Relaxed surfaces of GeNi3 (Pm-3m)

Miller indices refer to the conventional cell with roughly a = 3.5 Å. A slab's termination, or an adsorbate's site, needn't be the most stable one. Unless it was free, the lattice is the bulk crystal's, which may come from another functional.

A (111) slab with S added as an adsorbate (Ge15Ni45S), relaxed in RPBE with the first 36 atoms held:
61
Lattice="7.6551 4.4196 0 0 8.8393 0 0 0 22.3138" pbc="T T F"
Ge 0 2.946 5.664
Ge 5.103 2.946 5.664
Ge 2.552 7.366 5.664
Ni 1.278 0.738 5.785
Ni 2.552 2.944 5.785
Ni 1.274 5.157 5.785
Ni 3.829 5.157 5.785
Ni 6.377 5.157 5.785
Ni 0 7.364 5.785
Ni 5.103 7.364 5.785
Ni 3.826 9.577 5.785
Ni 6.381 9.577 5.785
Ni 0 1.478 7.825
Ge 2.552 1.473 7.822
Ni 1.272 3.681 7.825
Ni 3.831 3.681 7.825
Ni 6.375 3.681 7.825
Ge 0 5.893 7.822
Ni 2.552 5.897 7.825
Ge 5.103 5.893 7.822
Ni 1.28 8.1 7.825
Ni 3.824 8.1 7.825
Ni 6.383 8.1 7.825
Ni 5.103 10.317 7.825
Ge 0 0 9.907
Ni 1.276 2.21 9.907
Ni 3.828 2.21 9.907
Ni 0 4.42 9.907
Ge 2.552 4.42 9.907
Ni 5.103 4.42 9.907
Ni 1.276 6.629 9.907
Ni 3.828 6.629 9.907
Ni 6.379 6.629 9.907
Ni 2.552 8.839 9.907
Ge 5.103 8.839 9.907
Ni 6.379 11.049 9.907
Ni 1.266 0.731 11.972
Ge 0 2.946 11.986
Ni 2.571 2.94 12.001
Ge 5.103 2.946 12.03
Ni 3.842 5.143 12.001
Ni 6.364 5.143 12.001
Ni 1.285 5.151 11.972
Ge 2.552 7.366 11.986
Ni 5.103 7.377 11.972
Ni 3.832 9.595 12.001
Ni 6.375 9.595 12.001
Ni 7.636 11.78 12.001
Ni 1.285 3.67 14.022
Ni 2.567 5.891 14.022
Ni 7.639 5.891 14.022
Ni 1.266 8.09 14.022
Ni 3.821 8.117 14.022
Ni 6.386 8.117 14.022
Ge 2.494 1.44 14.104
Ge 0.058 5.86 14.104
Ge 5.103 5.959 14.104
Ni 3.816 3.69 14.153
Ni 6.39 3.69 14.153
Ni 5.103 10.3 14.153
S 5.103 2.946 15.768

A (111) slab with S added as an adsorbate (Ge15Ni45S), relaxed in RPBE with the first 36 atoms held:
61
Lattice="7.6551 4.4196 0 0 8.8393 0 0 0 22.3138" pbc="T T F"
Ge 0 2.946 5.664
Ge 5.103 2.946 5.664
Ge 2.552 7.366 5.664
Ni 1.278 0.738 5.785
Ni 2.552 2.944 5.785
Ni 1.274 5.157 5.785
Ni 3.829 5.157 5.785
Ni 6.377 5.157 5.785
Ni 0 7.364 5.785
Ni 5.103 7.364 5.785
Ni 3.826 9.577 5.785
Ni 6.381 9.577 5.785
Ni 0 1.478 7.825
Ge 2.552 1.473 7.822
Ni 1.272 3.681 7.825
Ni 3.831 3.681 7.825
Ni 6.375 3.681 7.825
Ge 0 5.893 7.822
Ni 2.552 5.897 7.825
Ge 5.103 5.893 7.822
Ni 1.28 8.1 7.825
Ni 3.824 8.1 7.825
Ni 6.383 8.1 7.825
Ni 5.103 10.317 7.825
Ge 0 0 9.907
Ni 1.276 2.21 9.907
Ni 3.828 2.21 9.907
Ni 0 4.42 9.907
Ge 2.552 4.42 9.907
Ni 5.103 4.42 9.907
Ni 1.276 6.629 9.907
Ni 3.828 6.629 9.907
Ni 6.379 6.629 9.907
Ni 2.552 8.839 9.907
Ge 5.103 8.839 9.907
Ni 6.379 11.049 9.907
Ni 1.285 0.742 12.037
Ge 0 2.937 11.969
Ni 2.571 2.95 11.971
Ge 5.112 2.951 11.969
Ni 1.269 5.138 11.971
Ni 3.815 5.172 11.971
Ni 6.37 5.162 12.037
Ni 0 7.355 12.037
Ge 2.543 7.371 11.969
Ni 5.084 7.369 11.971
Ni 3.84 9.591 11.971
Ni 6.386 9.557 11.971
Ni 1.293 3.648 13.998
Ni 3.849 3.716 13.998
Ni 2.513 5.895 13.998
Ni 3.806 8.135 13.998
Ni 6.362 8.068 13.998
Ni 5.142 10.315 13.998
Ni 0 1.497 14.143
Ge 2.641 1.525 14.093
Ni 6.359 3.671 14.143
Ge 0 5.79 14.093
Ge 5.014 5.944 14.093
Ni 1.296 8.091 14.143
S 0 0 15.694
